Relaxed structures from a DFT study of O2 adsorbed on Ni/Si-terminated NiSi(010) (axes b < a < c)

They can include metastable forms and reference structures, such as a clean host or a free molecule. Learned potentials proposed many of the starting structures, and made any amorphous part.

A slab (Ni40O2Si40), relaxed in rev-vdW-DF2 with the first 32 atoms held:
82
Lattice="11.2008 0 0 -5.6004 10.3126 0 0 0 22.5" pbc="T T F"
Ni 1.742 0.04 6
Ni 7.342 0.04 6
Si -0.473 0.931 6
Si 5.128 0.931 6
Ni 1.058 2.618 6
Ni 6.659 2.618 6
Si 3.273 3.509 6
Si 8.873 3.509 6
Ni 1.742 5.196 6
Ni 7.343 5.196 6
Si -0.473 6.087 6
Si 5.128 6.087 6
Ni 1.058 7.774 6
Ni 6.659 7.774 6
Si -2.328 8.666 6
Si 3.273 8.666 6
Si 2.328 1.647 7.682
Si 7.928 1.647 7.682
Ni -1.058 2.538 7.682
Ni 4.542 2.538 7.682
Si 0.473 4.225 7.682
Si 6.073 4.225 7.682
Ni -1.742 5.117 7.682
Ni 3.858 5.117 7.682
Si -3.273 6.803 7.682
Si 2.328 6.803 7.682
Ni -1.058 7.695 7.682
Ni 4.542 7.695 7.682
Si 0.473 9.382 7.682
Si 6.073 9.382 7.682
Ni -1.742 10.273 7.682
Ni 3.858 10.273 7.682
Ni 1.764 0.045 9.346
Si -0.459 0.942 9.347
Si 3.249 3.502 9.342
Si 5.167 6.101 9.316
Ni 6.679 7.799 9.347
Si 3.25 8.687 9.318
Ni 7.338 0.053 9.352
Si 5.136 0.925 9.356
Ni 1.055 2.628 9.366
Ni 6.665 2.623 9.389
Si 8.864 3.504 9.35
Ni 1.725 5.204 9.383
Ni 7.353 5.203 9.352
Si -0.472 6.109 9.352
Ni 1.039 7.792 9.36
Si -2.3 8.665 9.382
Ni 3.867 5.132 10.938
Ni 4.537 7.718 10.941
Si 2.35 1.621 11.04
Ni -1.093 2.542 11.044
Ni 4.536 2.525 11.015
Si 6.015 4.241 11.007
Ni -1.736 5.125 10.996
Si -3.267 6.806 11.042
Si 2.371 6.848 10.994
Si 6.067 9.396 11.013
Ni 3.881 10.266 11.004
Si 7.958 1.624 11.059
Si 0.428 4.222 11.051
Ni -1.083 7.678 11.133
Si 0.473 9.357 11.056
Ni -1.71 10.265 11.06
Ni 1.076 2.647 12.55
Ni 6.696 2.696 12.538
Ni 1.802 5.253 12.47
Ni 7.22 5.272 12.531
Ni 6.605 7.812 12.549
Ni 7.378 0.037 12.58
Ni 1.72 0.067 12.585
Si -0.398 0.913 12.64
Si 5.271 0.932 12.65
Si 3.205 3.502 12.626
Ni 1.104 7.783 12.579
Si 8.814 3.641 12.695
Si -0.36 6.027 12.723
Si 5.077 6.116 12.653
Si -2.457 8.645 12.696
Si 3.256 8.597 12.691
O -1.368 3.963 14.048
O -1.18 5.483 14.123

A slab (Ni40O2Si40), relaxed in rev-vdW-DF2 with the first 32 atoms held:
82
Lattice="11.2008 0 0 -5.6004 10.3126 0 0 0 22.5" pbc="T T F"
Ni 1.742 0.04 6
Ni 7.342 0.04 6
Si -0.473 0.931 6
Si 5.128 0.931 6
Ni 1.058 2.618 6
Ni 6.659 2.618 6
Si 3.273 3.509 6
Si 8.873 3.509 6
Ni 1.742 5.196 6
Ni 7.343 5.196 6
Si -0.473 6.087 6
Si 5.128 6.087 6
Ni 1.058 7.774 6
Ni 6.659 7.774 6
Si -2.328 8.666 6
Si 3.273 8.666 6
Si 2.328 1.647 7.682
Si 7.928 1.647 7.682
Ni -1.058 2.538 7.682
Ni 4.542 2.538 7.682
Si 0.473 4.225 7.682
Si 6.073 4.225 7.682
Ni -1.742 5.117 7.682
Ni 3.858 5.117 7.682
Si -3.273 6.803 7.682
Si 2.328 6.803 7.682
Ni -1.058 7.695 7.682
Ni 4.542 7.695 7.682
Si 0.473 9.382 7.682
Si 6.073 9.382 7.682
Ni -1.742 10.273 7.682
Ni 3.858 10.273 7.682
Si -0.434 0.944 9.316
Ni 1.079 2.642 9.347
Si 8.851 3.53 9.318
Ni 1.764 5.201 9.347
Si -0.458 6.097 9.346
Si -2.338 8.66 9.349
Si 3.25 8.659 9.343
Ni 1.752 0.047 9.352
Ni 7.326 0.048 9.384
Si 5.129 0.953 9.351
Ni 6.64 2.636 9.36
Si 3.301 3.509 9.382
Ni 7.338 5.209 9.351
Si 5.136 6.082 9.356
Ni 1.056 7.784 9.366
Ni 6.664 7.78 9.389
Ni -1.063 2.562 10.943
Ni 3.868 10.289 10.941
Si 2.334 1.65 11.041
Si 7.972 1.692 10.995
Si 0.467 4.239 11.013
Ni -1.719 5.109 11.002
Si 2.349 6.778 11.041
Ni -1.092 7.697 11.042
Ni 4.536 7.682 11.017
Si 6.016 9.396 11.009
Ni -1.736 10.281 10.993
Ni 4.518 2.522 11.133
Si 6.074 4.202 11.056
Ni 3.891 5.109 11.061
Si -3.243 6.779 11.057
Si 0.427 9.378 11.05
Ni 1.626 0.113 12.53
Ni 7.399 0.097 12.469
Ni 1.007 2.656 12.549
Ni 6.698 7.852 12.538
Ni 6.705 2.629 12.579
Ni 1.719 5.223 12.585
Ni 7.379 5.195 12.581
Si -0.4 6.069 12.64
Ni 1.074 7.803 12.55
Si 3.202 8.659 12.625
Si 5.239 0.873 12.722
Si -0.517 0.959 12.652
Si 8.857 3.443 12.692
Si 3.144 3.49 12.696
Si 5.272 6.089 12.651
Si -2.381 8.792 12.694
O -1.355 9.116 14.04
O 4.414 0.331 14.119

A slab (Ni40O2Si40), relaxed in rev-vdW-DF2 with the first 32 atoms held:
82
Lattice="11.2008 0 0 -5.6004 10.3126 0 0 0 22.5" pbc="T T F"
Ni 1.742 0.04 6
Ni 7.342 0.04 6
Si -0.473 0.931 6
Si 5.128 0.931 6
Ni 1.058 2.618 6
Ni 6.659 2.618 6
Si 3.273 3.509 6
Si 8.873 3.509 6
Ni 1.742 5.196 6
Ni 7.343 5.196 6
Si -0.473 6.087 6
Si 5.128 6.087 6
Ni 1.058 7.774 6
Ni 6.659 7.774 6
Si -2.328 8.666 6
Si 3.273 8.666 6
Si 2.328 1.647 7.682
Si 7.928 1.647 7.682
Ni -1.058 2.538 7.682
Ni 4.542 2.538 7.682
Si 0.473 4.225 7.682
Si 6.073 4.225 7.682
Ni -1.742 5.117 7.682
Ni 3.858 5.117 7.682
Si -3.273 6.803 7.682
Si 2.328 6.803 7.682
Ni -1.058 7.695 7.682
Ni 4.542 7.695 7.682
Si 0.473 9.382 7.682
Si 6.073 9.382 7.682
Ni -1.742 10.273 7.682
Ni 3.858 10.273 7.682
Ni 7.355 0.047 9.348
Si 8.854 3.49 9.334
Ni 1.766 5.191 9.33
Ni 7.344 5.205 9.348
Si -0.417 6.104 9.299
Si 5.154 6.124 9.322
Si -2.343 8.716 9.329
Ni 1.73 0.061 9.372
Si -0.469 0.92 9.351
Si 5.113 0.974 9.377
Ni 1.063 2.623 9.374
Ni 6.646 2.631 9.374
Si 3.277 3.466 9.38
Ni 1.089 7.793 9.373
Ni 6.648 7.802 9.364
Si 3.286 8.642 9.393
Ni -1.722 5.12 10.884
Ni 3.889 5.116 10.906
Ni -1.05 7.734 10.919
Si 7.959 1.629 11.031
Ni -1.05 2.522 10.994
Si 6.102 4.223 11.034
Si 0.414 4.274 10.984
Si -3.204 6.844 10.974
Si 0.468 9.414 11.021
Ni 3.87 10.245 11.04
Ni 3.879 0.015 11.053
Si 2.294 1.662 11.089
Si 2.268 6.691 11.107
Si 6.043 9.334 11.06
Ni 4.45 2.61 11.238
Ni 4.495 7.634 11.165
Ni 7.507 5.244 12.482
Ni 1.748 0.017 12.556
Ni 7.333 0.08 12.596
Ni 0.947 2.697 12.583
Ni 6.713 2.659 12.561
Ni 0.955 7.796 12.55
Ni 6.747 7.78 12.581
Si -0.387 0.895 12.659
Si 5.231 0.927 12.694
Si 8.867 3.445 12.675
Ni 1.447 5.229 12.702
Si 5.349 6.014 12.7
Si -0.665 6.143 12.681
Si -2.316 8.61 12.675
Si 3.094 8.618 12.66
Si 3.64 3.952 12.924
O 2.216 3.669 13.69
O 4.513 5.063 13.826
